Relaxed structures from a DFT study of Ba on Ga's site in GaAlAs2 (P-4m2)

They can include metastable forms and reference structures, such as a clean host or a free molecule. Learned potentials proposed many of the starting structures, and made any amorphous part.

A periodic cell (Al12As24BaGa11, charge -1), relaxed in r2SCAN:
48
Lattice="-4.0142 -8.0284 -5.6691 4.0142 -8.0284 5.6691 -8.0284 4.0142 5.6691" pbc="T T T"
Al -6.125 -5.953 -2.755
Al -2.044 -10.102 -2.734
Al -2.02 -5.881 -2.718
As -1.995 -7.983 -1.475
As -2.006 -12.114 -1.381
As -6.056 -8.008 -1.408
As -5.927 -3.973 -1.324
As -1.936 -3.925 -1.319
Ga -3.99 -7.975 -0.073
Ba -11.437 -3.899 -0.063
Ga -0.036 -8.005 0.012
Ga -0.049 -12.012 0.06
Ga -7.89 -3.99 0.056
Ga -3.944 -4 0.061
Ga 0.012 -4.006 0.104
As -3.968 -9.967 1.304
As -0.028 -9.994 1.387
As -8.093 -6.032 1.448
As -4.035 -6.033 1.436
As -0.04 -6.037 1.42
As -8.095 -1.978 1.455
As -4.037 -2 1.459
As -0.06 -2.225 1.682
As -0.056 -13.674 1.762
Al -5.95 -9.996 2.715
Al -2.025 -10.047 2.826
Al 1.956 -10.036 2.818
Al 1.944 -6.074 2.839
Al -6.061 -6.039 2.847
Al -2.037 -6.048 2.858
Al -6.056 -2.005 2.854
Al -2.078 -2.049 2.935
As -5.145 -12.065 3.623
As -2.044 -8.062 4.247
As 1.938 -8.073 4.152
As -6.074 -8.071 4.253
As -2.082 -4.066 4.307
As -6.058 -4.023 4.254
As -6.049 0.008 4.28
Ga 0.027 -8.102 5.586
Ga -4.045 -8.045 5.648
Ga -4.066 -4.058 5.714
Ga -0.024 -4.048 5.676
Ga -4.036 -0.018 5.691
As 0.024 -6.134 6.993
As -4.047 -6.073 7.106
As -4.044 -2.031 7.112
Al -1.96 -6.105 8.405

A periodic cell (Al24As48BaGa23, charge -1), relaxed in r2SCAN:
96
Lattice="8.0284 0 -11.3381 4.0142 12.0426 -5.6691 8.0284 4.0142 11.3381" pbc="T T T"
Al 10.044 10.008 -14.132
As 10.064 7.985 -12.772
As 14.041 12.038 -12.781
As 10.052 12.051 -12.764
Ga 8.084 8.015 -11.405
Ga 8.023 4.087 -11.257
Ga 12.059 8.028 -11.331
Ga 12.051 12.057 -11.345
As 8.113 9.989 -10.029
As 16.045 14.032 -9.955
As 12.054 6.025 -9.904
As 8.047 6.11 -9.904
As 12.067 10.049 -9.918
As 8.026 2.238 -9.715
Al 6.144 9.988 -8.605
Al 6.017 2.057 -8.454
Al 10.051 6.036 -8.489
Al 6.047 6.077 -8.506
Al 14.073 10.048 -8.505
Al 10.052 10.061 -8.52
Al 10.037 2.071 -8.439
As 6.99 12.059 -7.734
As 6.041 4.089 -7.102
As 14.06 8.044 -7.085
As 6.01 8.073 -7.065
As 10.033 8.061 -7.107
As 10.209 12.052 -7.067
As 14.138 12.057 -7.092
As 10.091 4.059 -7.03
Ba 4.486 12.09 -6.038
Ga 4.051 0.017 -5.671
Ga 8.044 4.036 -5.668
Ga 8.034 8.045 -5.673
Ga 12.03 8.07 -5.693
Ga 8.209 12.054 -5.654
Ga 12.168 12.062 -5.655
Ga 16.112 12.055 -5.655
Ga 12.079 4.055 -5.622
Ga 4.014 7.991 -5.602
As 4.097 2.099 -4.364
As 12.028 6.096 -4.26
As 8.045 2.024 -4.248
As 4.022 5.979 -4.231
As 8.033 6.041 -4.238
As 8.025 10.044 -4.231
As 16.073 10.043 -4.232
As 12.068 10.052 -4.238
As 12.06 14.07 -4.228
As 16.07 14.059 -4.223
As 4.013 9.849 -4.078
Al 2.13 2.088 -2.942
Al 6.033 2.003 -2.842
Al 10.053 2.02 -2.838
Al 2.027 5.989 -2.829
Al 6.027 6.018 -2.822
Al 10.039 6.036 -2.823
Al 13.994 6.041 -2.838
Al 6.017 9.975 -2.787
Al 10.051 10.042 -2.832
Al 14.061 10.03 -2.816
Al 14.063 14.06 -2.818
As 13.765 4.026 -1.563
As 1.989 3.995 -1.39
As 6.003 4.008 -1.421
As 9.981 4.024 -1.411
As 6.071 7.997 -1.362
As 10.057 8.04 -1.402
As 14.074 8.036 -1.39
As 14.056 12.045 -1.418
As 10.049 12.051 -1.411
Ga 4.006 4.014 0.005
Ga 7.996 4.019 0.001
Ga 11.97 4.022 0.019
Ga 8.062 8.014 0.043
Ga 12.064 8.038 0.022
Ga 8.009 12.042 -0.033
Ga 12.058 12.066 0.021
As 4.01 2.021 1.445
As 12.044 6.036 1.449
As 8.043 10.056 1.419
As 12.055 10.057 1.439
As 8.044 6.011 1.452
As 12.058 14.076 1.468
Al 6.032 2.02 2.85
Al 10.038 10.055 2.844
Al 9.981 14.06 2.818
Al 6.032 6.027 2.85
Al 10.045 6.025 2.86
As 6.047 4.03 4.274
As 10.058 4.021 4.27
As 10.03 8.048 4.251
As 10.072 12.058 4.258
Ga 12.08 8.089 5.605
Ga 8.059 4.025 5.692
Ga 8.031 8.029 5.694
As 8.038 6.021 7.139

A periodic cell (Al12As24BaGa11, charge +1), relaxed in r2SCAN:
48
Lattice="-4.0142 -8.0284 -5.6691 4.0142 -8.0284 5.6691 -8.0284 4.0142 5.6691" pbc="T T T"
Al -2.034 -10.037 -2.81
Al -5.956 -6.025 -2.801
Al -2.017 -5.978 -2.796
As -2.025 -12.055 -1.415
As -6.019 -8.034 -1.394
As -1.997 -8.007 -1.442
As -5.932 -4.006 -1.405
As -1.988 -3.982 -1.379
Ga -3.982 -7.977 -0.031
Ga -0.019 -8.026 -0.028
Ga -0.069 -12.107 0.064
Ga -7.98 -8.019 0.06
Ga -3.972 -4.013 0.053
Ga -0.002 -3.95 0.064
Ga -7.838 -4.003 0.164
As -3.955 -10.005 1.336
As -0.08 -10.034 1.362
As -4.036 -6.027 1.445
As -0.105 -6.018 1.357
As 0.029 -14.031 1.488
As -8.01 -6.035 1.497
As -8 -1.985 1.515
As -4.01 -2.026 1.477
As -0.006 -2.031 1.503
Al 1.909 -10.145 2.74
Al 1.883 -5.92 2.727
Al -5.896 -9.936 2.78
Al -2.032 -10.033 2.86
Al -6.01 -6.028 2.904
Al -2.053 -6.024 2.866
Al -5.992 -1.999 2.918
Al -1.98 -2.025 2.879
As 1.273 -8.044 3.796
As -5.285 -12.039 3.903
As -6.067 -8.035 4.324
As -2.16 -8.033 4.272
As -6.004 -4.017 4.303
As -2.043 -4.032 4.283
As -5.989 0.008 4.331
Ga -0.024 -4.027 5.646
Ga -0.18 -8.091 5.723
Ga -4.079 -8.042 5.744
Ga -4.01 -4.027 5.729
As 0.104 -6.053 7.029
As -3.988 -6.009 7.184
As -4.003 -2.031 7.173
Al -1.855 -6.123 8.458
Ba -4.034 -4.027 10.48

A periodic cell (Al12As24BaGa11, atomic moments summing to 0.5 μB), relaxed in r2SCAN:
48
Lattice="-4.0142 -8.0284 -5.6691 4.0142 -8.0284 5.6691 -8.0284 4.0142 5.6691" pbc="T T T"
Al -2.07 -10.068 -2.792
Al -6.196 -5.991 -2.74
Al -1.964 -5.869 -2.67
As -2 -7.982 -1.473
As -2.028 -12.081 -1.41
As -6.058 -8.032 -1.421
As -5.974 -3.973 -1.35
As -1.949 -3.891 -1.309
Ga -4 -7.957 -0.073
Ga -0.057 -11.863 0.007
Ga -0.022 -7.92 -0.014
Ga -7.931 -4.028 0.054
Ga -3.973 -3.99 0.061
Ga 0.024 -3.916 0.103
As -3.957 -9.973 1.292
As -0.025 -9.892 1.405
As -8.092 -6.051 1.436
As -4.049 -6.027 1.431
As -0.038 -5.962 1.419
As -8.108 -1.993 1.428
As -4.054 -1.983 1.441
As -0.035 -1.99 1.517
As -0.082 -13.313 1.978
Al -5.95 -10.009 2.659
Al -2.033 -10.03 2.821
Al 1.969 -10.007 2.82
Al -6.072 -6.058 2.832
Al 1.946 -6.072 2.831
Al -2.039 -6.032 2.836
Al -6.065 -2.024 2.841
Al -2.039 -2.03 2.856
As -5.349 -12.12 3.712
As -6.068 -8.1 4.24
As 1.99 -8.053 4.194
As -2.04 -8.044 4.227
As -6.056 -4.04 4.228
As -2.054 -4.038 4.254
As -6.061 -0.026 4.266
Ga 0.022 -8.09 5.569
Ga -4.037 -8.045 5.637
Ba -7.42 -11.387 5.696
Ga -4.047 -4.042 5.663
Ga -0.033 -4.033 5.656
Ga -4.042 -0.022 5.668
As -0.009 -6.104 6.991
As -4.066 -6.061 7.06
As -4.049 -2.038 7.087
Al -2.016 -6.167 8.389

A periodic cell (Al24As48BaGa23, atomic moments summing to 0.6 μB), relaxed in r2SCAN:
96
Lattice="8.0284 0 -11.3381 4.0142 12.0426 -5.6691 8.0284 4.0142 11.3381" pbc="T T T"
Al 10.064 10.004 -14.194
As 10.059 8.013 -12.772
As 10.044 12.022 -12.77
As 14.032 12.04 -12.776
Ga 12.054 8.037 -11.335
Ga 12.038 12.059 -11.333
As 8.081 10.028 -9.986
As 12.045 6.033 -9.906
As 8.04 6.18 -9.905
As 12.052 10.049 -9.912
As 16.063 14.044 -9.923
As 7.983 2.718 -9.362
Al 6.026 6.044 -8.505
Al 10.047 6.059 -8.49
Al 14.064 10.045 -8.503
Al 10.044 10.06 -8.512
Al 10.098 2.113 -8.34
As 6.7 11.999 -7.607
As 6.007 8.024 -7.066
As 14.042 8.039 -7.091
As 10.03 8.069 -7.09
As 10.174 12.065 -7.083
As 14.106 12.053 -7.089
As 5.998 4.078 -7.04
As 10.106 4.118 -6.982
Ga 4.029 0.013 -5.686
Ga 8.025 8.044 -5.672
Ga 12.034 8.068 -5.679
Ga 8.2 12.021 -5.67
Ga 16.102 12.054 -5.666
Ga 8.033 4.048 -5.644
Ga 12.099 4.065 -5.585
Ga 4.013 8.046 -5.61
Ga 12.14 12.065 -5.645
As 4.095 2.076 -4.332
As 8.047 2.028 -4.244
As 4.002 6.038 -4.207
As 8.022 6.054 -4.226
As 12.042 6.099 -4.229
As 4.011 10.012 -4.216
As 8.017 10.04 -4.235
As 16.055 10.042 -4.243
As 12.055 10.057 -4.235
As 12.037 14.078 -4.235
As 16.063 14.062 -4.248
Al 6.046 2.027 -2.833
Al 10.054 2.021 -2.83
Al 6.016 6.036 -2.813
Al 10.034 6.035 -2.818
Al 14.016 5.99 -2.814
Al 5.974 9.993 -2.83
Al 10.037 10.04 -2.834
Al 14.056 10.032 -2.824
Al 18.051 10.018 -2.823
Al 14.057 14.06 -2.842
As 13.986 4.003 -1.458
As 1.985 3.976 -1.396
As 6.004 4.022 -1.41
As 10.001 4.025 -1.415
As 6.053 8.026 -1.382
As 10.044 8.041 -1.409
As 14.052 8.022 -1.403
As 10.028 12.048 -1.429
As 14.041 12.053 -1.436
Ga 16.087 12.098 -0.078
Ba 0.563 0.603 -0.009
Ga 4.004 4.027 0.011
Ga 8.01 4.031 0.004
Ga 12.035 4.003 -0.043
Ga 8.049 8.031 0.029
Ga 12.045 8.038 0.02
Ga 16.025 8.22 0.034
Ga 12.038 12.045 -0.011
Ga 8.015 12.051 -0.016
As 3.976 2.009 1.418
As 8.03 6.028 1.443
As 12.023 6.009 1.41
As 8.036 10.056 1.423
As 12.046 10.05 1.428
As 12.029 14.052 1.414
Al 14.092 13.928 2.72
Al 6.007 2.01 2.839
Al 6.022 6.024 2.847
Al 10.037 6.031 2.844
Al 10.037 10.055 2.842
Al 10.017 14.066 2.845
Al 13.924 6.06 2.942
As 10.047 4.023 4.249
As 6.026 4.02 4.26
As 10.021 8.046 4.251
As 10.073 12.053 4.258
Ga 8.044 4.017 5.667
Ga 8.016 8.035 5.673
Ga 12.028 8.12 5.668
As 8.016 6.023 7.103
Al 10.119 6.085 8.361

A periodic cell (Al12As24BaGa11, atomic moments summing to 0.5 μB), relaxed in r2SCAN:
48
Lattice="-4.0142 -8.0284 -5.6691 4.0142 -8.0284 5.6691 -8.0284 4.0142 5.6691" pbc="T T T"
Al -2.036 -10.095 -2.828
Al -6.168 -6.008 -2.752
Al -1.921 -5.894 -2.682
As -6.015 -8.06 -1.45
As -1.971 -8.015 -1.497
As -1.996 -12.115 -1.447
As -5.976 -3.985 -1.372
As -1.924 -3.9 -1.337
Ga -3.967 -7.998 -0.085
Ga -0.039 -11.889 -0.02
Ga -7.946 -4.06 0.024
Ga -3.96 -4.014 0.026
As -3.935 -10.013 1.28
As 0.002 -9.927 1.365
As -8.055 -6.086 1.411
As -4.012 -6.049 1.403
As -0.009 -5.971 1.366
As -8.082 -2.018 1.397
As -4.016 -2.01 1.411
As 0.007 -2.004 1.48
As -0.046 -13.304 1.992
Al -5.927 -10.06 2.649
Al -2.002 -10.044 2.798
Al -6.035 -6.084 2.804
Al 1.961 -6.099 2.786
Al -1.998 -6.05 2.807
Al -6.03 -2.057 2.806
Al -1.993 -2.056 2.82
As -5.435 -12.155 3.758
As 1.971 -8.08 4.134
As -6.055 -8.128 4.209
As -2.032 -8.061 4.208
As -6.022 -4.066 4.204
As -2.026 -4.058 4.229
As -6.023 -0.057 4.228
Ga 0.036 -8.117 5.537
Ga -4.033 -8.066 5.608
Ga -4.017 -4.073 5.64
Ga 0.002 -4.062 5.623
Ga -8.02 -3.933 5.632
Ga -4.006 -0.055 5.641
Ba -7.537 -11.404 5.683
Ga -7.972 0.095 5.73
As -4.029 -6.091 7.041
As 0.034 -6.131 6.959
As -4.022 -2.067 7.063
Al -1.965 -6.19 8.359
Al -6.031 -6.014 8.452

A periodic cell (Al24As48BaGa23, atomic moments summing to 0.6 μB), relaxed in r2SCAN:
96
Lattice="8.0284 0 -11.3381 4.0142 12.0426 -5.6691 8.0284 4.0142 11.3381" pbc="T T T"
Al 10.057 10 -14.194
As 10.052 8.012 -12.772
As 10.034 12.02 -12.77
As 14.025 12.035 -12.777
Ga 12.045 8.037 -11.335
Ga 12.03 12.058 -11.336
As 8.07 10.031 -9.981
As 12.035 6.032 -9.905
As 8.031 6.184 -9.905
As 12.042 10.049 -9.913
As 16.051 14.039 -9.926
As 7.978 2.749 -9.337
Al 10.037 6.057 -8.488
Al 14.053 10.043 -8.503
Al 10.034 10.061 -8.511
Al 10.097 2.108 -8.339
As 6.641 11.991 -7.577
As 5.999 8.02 -7.064
As 14.031 8.036 -7.091
As 10.023 8.069 -7.093
As 10.154 12.065 -7.079
As 14.091 12.051 -7.088
As 5.982 4.077 -7.035
As 10.099 4.115 -6.979
Ga 8.018 8.041 -5.673
Ga 12.025 8.067 -5.678
Ga 8.172 12.016 -5.675
Ga 16.09 12.052 -5.668
Ga 8.021 4.046 -5.645
Ga 12.093 4.064 -5.582
Ga 3.999 8.044 -5.614
Ga 12.124 12.063 -5.645
As 4.08 2.071 -4.325
As 8.035 2.026 -4.245
As 3.989 6.042 -4.205
As 8.01 6.05 -4.227
As 12.033 6.098 -4.227
As 4.003 10.008 -4.219
As 8.009 10.036 -4.236
As 16.048 10.038 -4.244
As 12.048 10.055 -4.234
As 12.03 14.076 -4.234
As 16.054 14.059 -4.248
Al 6.035 2.023 -2.831
Al 10.043 2.017 -2.831
Al 6.005 6.033 -2.813
Al 10.023 6.033 -2.82
Al 14.008 5.988 -2.819
Al 5.967 9.99 -2.833
Al 10.029 10.035 -2.836
Al 14.05 10.028 -2.824
Al 18.04 10.015 -2.82
Al 14.049 14.055 -2.841
As 13.963 3.995 -1.472
As 1.975 3.974 -1.394
As 5.995 4.02 -1.408
As 9.988 4.022 -1.417
As 6.041 8.024 -1.385
As 10.035 8.037 -1.409
As 14.043 8.017 -1.402
As 10.02 12.043 -1.431
As 14.033 12.049 -1.433
Ga 16.08 12.104 -0.075
Ba 0.511 0.628 0.012
Ga 3.994 4.026 0.012
Ga 8 4.03 0.005
Ga 12.022 3.997 -0.045
Ga 8.038 8.029 0.027
Ga 12.036 8.034 0.021
Ga 16.017 8.223 0.034
Ga 8.007 12.046 -0.017
Ga 12.028 12.039 -0.01
As 3.969 2.005 1.416
As 8.021 6.027 1.443
As 12.018 6.003 1.409
As 12.038 10.045 1.43
As 8.025 10.051 1.422
As 12.022 14.045 1.414
Al 14.081 13.925 2.724
Al 5.999 2.005 2.837
Al 6.013 6.021 2.847
Al 10.029 6.027 2.843
Al 10.027 10.048 2.84
Al 14.046 10.056 2.835
Al 10.007 14.056 2.838
Al 13.915 6.06 2.946
As 10.038 4.02 4.249
As 6.016 4.016 4.257
As 10.013 8.041 4.252
As 10.061 12.046 4.255
Ga 8.034 4.01 5.665
Ga 12.047 4.027 5.654
Ga 8.007 8.031 5.67
Ga 12.013 8.116 5.679
As 8.009 6.019 7.1
Al 10.105 6.074 8.371

A periodic cell (Al12As24BaGa11, atomic moments summing to 0.5 μB), relaxed in r2SCAN:
48
Lattice="-4.0142 -8.0284 -5.6691 4.0142 -8.0284 5.6691 -8.0284 4.0142 5.6691" pbc="T T T"
Ba -4.439 -7.68 -5.152
Al -6.081 -5.909 -2.622
As -1.966 -12.198 -1.389
As -5.938 -8.063 -1.43
As -1.963 -8.098 -1.44
As -1.921 -3.967 -1.306
As -6.043 -3.926 -1.253
Ga -3.969 -12.095 0.029
Ga -7.963 -8.084 0.013
Ga -3.942 -8.063 0.013
Ga -8.093 -4.036 0.068
Ga -3.958 -4.023 0.067
As -0.01 -10.041 1.35
As -3.969 -10.074 1.412
As -7.978 -6.082 1.444
As -3.969 -6.061 1.434
As 0.004 -6.06 1.36
As -8.004 -2.029 1.48
As -3.934 -2.016 1.463
As 0.089 -2.361 1.661
As 0.073 -13.247 2.036
Al -5.954 -10.143 2.847
Al -1.977 -10.062 2.842
Al -5.972 -6.079 2.846
Al -1.959 -6.055 2.839
Al -9.939 -6.164 2.913
Al -1.95 -2.142 2.927
Al -5.959 -2.043 2.851
Al -9.89 -1.969 3.009
As 1.722 -8.139 3.939
As -5.996 -12.11 4.249
As -5.973 -8.105 4.234
As -2.038 -8.059 4.248
As -5.974 -4.064 4.241
As -2.001 -4.113 4.332
As -5.947 -0.044 4.254
Ga -0.029 -8.09 5.617
Ga -7.988 -8.004 5.607
Ga -7.982 -4.019 5.648
Ga -4.007 -8.081 5.692
Ga -4.009 -4.087 5.72
Ga -7.933 -0.033 5.681
As -3.973 -6.098 7.113
As 0.087 -6.087 7.096
As -3.964 -2.062 7.101
Al -6.037 -6.152 8.42
Al -6.039 -2.072 8.413
Al -1.939 -6.056 8.528

A periodic cell (Al12As24BaGa11, charge +1), relaxed in HSE06:
48
Lattice="-4.0142 -8.0284 -5.6691 4.0142 -8.0284 5.6691 -8.0284 4.0142 5.6691" pbc="T T T"
Ba -3.971 -8.007 -4.675
Al -6.136 -5.875 -2.777
As -2.045 -8.027 -1.572
As -5.969 -8.023 -1.535
As -2.016 -12.154 -1.4
As -6.048 -3.922 -1.355
As -1.986 -3.906 -1.372
Ga -3.994 -8.031 -0.066
Ga -8.118 -3.988 -0.07
Ga -4.005 -4.001 0.013
As -8.035 -6.031 1.334
As -4.007 -10.015 1.356
As -0.008 -9.991 1.386
As -0.003 -6.094 1.394
As -4.007 -6.033 1.361
As -8.056 -1.988 1.373
As -4.012 -1.977 1.367
As 0.001 -13.246 1.792
As -0.006 -2.769 1.772
Al -6.004 -10.083 2.775
Al -2.029 -10.018 2.799
Al -6.024 -6.017 2.75
Al -2.026 -6.042 2.804
Al -6.025 -2.015 2.757
Al -9.936 -6.179 2.871
Al -2.118 -2.138 2.893
Al -9.938 -1.842 2.9
As -5.974 -8.029 4.136
As -5.965 -0.004 4.141
As -6.072 -12.034 4.182
As -2.029 -8.031 4.216
As 2.076 -8.038 4.241
As -6.021 -4.019 4.171
As -2.062 -4.102 4.305
Ga 0.037 -8.024 5.536
Ga -7.981 -7.913 5.478
Ga -7.957 -0.133 5.508
Ga -4.026 -8.011 5.631
Ga -8.036 -4.021 5.551
Ga -3.994 -0.027 5.601
Ga -4.076 -4.047 5.69
Ga -0.017 -4.024 5.679
As -0.001 -6.057 7.035
As -4.011 -2.008 7.043
As -4.033 -6.049 7.082
Al -6.024 -5.952 8.486
Al -1.997 -5.971 8.461
Al -6.007 -2.094 8.473

A periodic cell (Al12As24BaGa11, net moment 1 μB), relaxed in HSE06:
48
Lattice="-4.0142 -8.0284 -5.6691 4.0142 -8.0284 5.6691 -8.0284 4.0142 5.6691" pbc="T T T"
Ba -3.968 -8.001 -4.872
Al -6.128 -5.906 -2.769
As -5.995 -8.022 -1.503
As -2.018 -8.02 -1.54
As -1.985 -12.15 -1.399
As -6.05 -3.933 -1.361
As -1.972 -3.906 -1.361
Ga -3.989 -8.021 -0.071
Ga -8.095 -3.981 -0.054
Ga -4.004 -4.002 0.006
As -3.995 -10.013 1.339
As -0.015 -9.994 1.327
As -0.012 -6.074 1.341
As -8.038 -6.027 1.352
As -4.011 -6.032 1.371
As -8.056 -1.983 1.386
As -4.013 -1.976 1.373
As 0.011 -13.291 1.891
As 0.006 -2.716 1.871
Al -5.991 -10.066 2.753
Al -2.006 -10.031 2.777
Al 1.963 -10.005 2.783
Al -6.026 -6.025 2.77
Al -2.006 -6.033 2.789
Al -6.024 -2.005 2.776
Al -9.933 -6.143 2.904
Al -2.11 -2.112 2.906
Al -9.937 -1.864 2.927
As -5.996 -12.04 4.118
As -6.002 -8.045 4.157
As -2.034 -8.036 4.196
As 2.015 -8.045 4.155
As -6.021 -4.019 4.176
As -5.992 0.01 4.168
As -2.075 -4.094 4.3
Ga 0.028 -8.036 5.525
Ga -7.991 -7.971 5.564
Ga -4.029 -8.017 5.62
Ga -8.029 -4.013 5.582
Ga -7.973 -0.062 5.591
Ga -4.01 -0.023 5.616
Ga -4.074 -4.06 5.694
Ga -0.006 -4.026 5.652
As 0.015 -6.064 7.013
As -4.02 -2.013 7.048
As -4.04 -6.063 7.085
Al -1.979 -5.998 8.436
Al -6.046 -2.067 8.444

A periodic cell (Al12As24BaGa11, charge -1), relaxed in HSE06:
48
Lattice="-4.0142 -8.0284 -5.6691 4.0142 -8.0284 5.6691 -8.0284 4.0142 5.6691" pbc="T T T"
Ba -3.998 -7.565 -5.261
Al -1.966 -10.15 -2.764
Al -6.104 -5.947 -2.735
Al -1.941 -5.9 -2.71
As -6.006 -8.057 -1.466
As -1.996 -8.032 -1.508
As -1.994 -12.175 -1.415
As -6.068 -3.969 -1.315
As -1.932 -3.925 -1.32
Ga -3.978 -8.031 -0.065
Ga -8.076 -4.017 0.016
Ga -3.995 -4.017 0.011
As -3.97 -10.035 1.333
As -0.032 -9.954 1.28
As -0.03 -6.009 1.346
As -8.051 -6.068 1.402
As -4.018 -6.053 1.398
As -8.077 -2.004 1.424
As -3.997 -2.006 1.409
As 0.033 -2.256 1.656
As 0 -13.088 2.096
Al -5.961 -10.103 2.739
Al 1.93 -10.106 2.738
Al -1.986 -10.084 2.788
Al -6.034 -6.068 2.796
Al -2.008 -6.06 2.806
Al -6.022 -2.028 2.795
Al -2.018 -2.109 2.88
As -5.856 -12.111 4.041
As 1.879 -8.113 4.037
As -6.03 -8.102 4.179
As -2.048 -8.079 4.198
As -6.018 -4.045 4.185
As -6.012 -0.028 4.213
As -2.057 -4.1 4.278
Ga 0.003 -8.09 5.542
Ga -4.04 -8.063 5.622
Ga -8.026 -7.972 5.618
Ga -0.001 -4.059 5.649
Ga -8.03 -3.949 5.599
Ga -4.011 -0.045 5.636
Ga -4.053 -4.084 5.678
Ga -7.973 0.037 5.704
As 0.049 -6.106 7.007
As -4.035 -6.096 7.075
As -4.016 -2.051 7.061
Al -1.958 -6.089 8.418
Al -6.076 -2.083 8.421

A periodic cell (Al12As24BaGa11, charge +1), relaxed in DD-RSH-CAM:
48
Lattice="-4.0142 -8.0284 -5.6691 4.0142 -8.0284 5.6691 -8.0284 4.0142 5.6691" pbc="T T T"
Ba -3.972 -8.008 -4.647
Al -6.137 -5.878 -2.78
As -2.048 -8.028 -1.582
As -5.966 -8.022 -1.543
As -2.017 -12.156 -1.406
As -6.052 -3.922 -1.36
As -1.988 -3.903 -1.377
Ga -3.993 -8.032 -0.065
Ga -8.129 -3.99 -0.073
Ga -4.007 -4.001 0.013
As -8.036 -6.031 1.338
As -4.008 -10.016 1.364
As -0.007 -9.991 1.391
As -0.002 -6.095 1.4
As -4.006 -6.033 1.365
As -8.057 -1.99 1.376
As -4.013 -1.975 1.369
As -0.001 -13.243 1.798
As -0.008 -2.773 1.778
Al -6.024 -6.016 2.748
Al -6.007 -10.087 2.776
Al -2.027 -10.019 2.798
Al -2.025 -6.041 2.803
Al -6.026 -2.014 2.755
Al -9.937 -6.178 2.869
Al -2.119 -2.135 2.892
Al -9.939 -1.842 2.9
As -5.969 -8.03 4.125
As -5.961 -0.002 4.131
As -6.096 -12.034 4.188
As -2.023 -8.031 4.21
As 2.1 -8.038 4.247
As -6.021 -4.019 4.164
As -2.063 -4.101 4.3
Ga 0.046 -8.024 5.533
Ga -7.977 -7.913 5.473
Ga -8.039 -4.02 5.549
Ga -7.954 -0.135 5.503
Ga -4.023 -8.011 5.629
Ga -3.99 -0.026 5.598
Ga -4.078 -4.047 5.692
Ga -0.017 -4.024 5.678
As -0.004 -6.057 7.039
As -4.011 -2.005 7.047
As -4.033 -6.052 7.087
Al -2 -5.968 8.462
Al -6.022 -5.949 8.488
Al -6.004 -2.097 8.474

A periodic cell (Al12As24BaGa11, net moment 1 μB), relaxed in DD-RSH-CAM:
48
Lattice="-4.0142 -8.0284 -5.6691 4.0142 -8.0284 5.6691 -8.0284 4.0142 5.6691" pbc="T T T"
Ba -3.967 -8.003 -4.843
Al -6.131 -5.908 -2.771
As -5.993 -8.022 -1.51
As -2.02 -8.019 -1.549
As -1.985 -12.151 -1.405
As -6.055 -3.933 -1.366
As -1.973 -3.903 -1.366
Ga -3.989 -8.022 -0.07
Ga -8.105 -3.981 -0.056
Ga -4.007 -4.002 0.005
As -3.995 -10.015 1.346
As -0.014 -9.995 1.33
As -0.01 -6.073 1.346
As -8.038 -6.026 1.356
As -4.011 -6.031 1.376
As -8.057 -1.983 1.389
As -4.014 -1.974 1.376
As 0.009 -13.288 1.9
As 0.005 -2.722 1.882
Al -5.994 -10.069 2.754
Al -2.005 -10.032 2.776
Al 1.963 -10.003 2.785
Al -6.025 -6.024 2.768
Al -2.005 -6.032 2.787
Al -6.025 -2.005 2.773
Al -9.932 -6.142 2.903
Al -2.113 -2.11 2.905
Al -9.937 -1.864 2.927
As -6.02 -12.04 4.123
As -5.999 -8.046 4.147
As -2.028 -8.036 4.189
As 2.038 -8.045 4.16
As -6.02 -4.018 4.169
As -5.989 0.012 4.158
As -2.077 -4.094 4.295
Ga 0.036 -8.036 5.522
Ga -7.987 -7.977 5.56
Ga -4.026 -8.018 5.617
Ga -8.031 -4.012 5.579
Ga -0.007 -4.025 5.65
Ga -7.97 -0.058 5.587
Ga -4.008 -0.022 5.613
Ga -4.077 -4.061 5.696
As 0.013 -6.064 7.015
As -4.041 -6.066 7.091
As -4.021 -2.011 7.052
Al -1.981 -5.995 8.436
Al -6.044 -2.069 8.445

A periodic cell (Al12As24BaGa11, charge -1), relaxed in DD-RSH-CAM:
48
Lattice="-4.0142 -8.0284 -5.6691 4.0142 -8.0284 5.6691 -8.0284 4.0142 5.6691" pbc="T T T"
Ba -3.997 -7.558 -5.25
Al -1.967 -10.15 -2.764
Al -6.108 -5.952 -2.738
Al -1.939 -5.902 -2.712
As -6.002 -8.057 -1.472
As -1.998 -8.033 -1.516
As -1.994 -12.178 -1.421
As -6.074 -3.971 -1.321
As -1.932 -3.924 -1.326
Ga -3.977 -8.032 -0.063
Ga -8.084 -4.019 0.018
Ga -3.997 -4.016 0.008
As -3.97 -10.036 1.342
As -0.031 -9.958 1.281
As -8.051 -6.071 1.409
As -4.017 -6.05 1.4
As -0.03 -6.005 1.351
As -8.077 -2.001 1.425
As -3.997 -2.008 1.415
As 0.033 -2.243 1.656
As -0.001 -13.088 2.105
Al -5.965 -10.106 2.739
Al 1.93 -10.105 2.74
Al -1.983 -10.085 2.789
Al -6.032 -6.068 2.795
Al -2.008 -6.061 2.807
Al -6.024 -2.03 2.793
Al -2.018 -2.107 2.88
As -5.875 -12.111 4.046
As 1.903 -8.113 4.042
As -6.031 -8.104 4.169
As -2.042 -8.08 4.194
As -6.016 -4.045 4.18
As -6.013 -0.028 4.204
As -2.061 -4.1 4.274
Ga 0.013 -8.092 5.541
Ga -4.04 -8.061 5.619
Ga -8.025 -7.982 5.615
Ga -0.003 -4.056 5.647
Ga -8.031 -3.946 5.598
Ga -4.01 -0.043 5.633
Ga -4.054 -4.087 5.681
Ga -7.971 0.044 5.702
As 0.047 -6.105 7.007
As -4.036 -6.099 7.084
As -4.017 -2.049 7.063
Al -1.959 -6.087 8.419
Al -6.073 -2.086 8.421
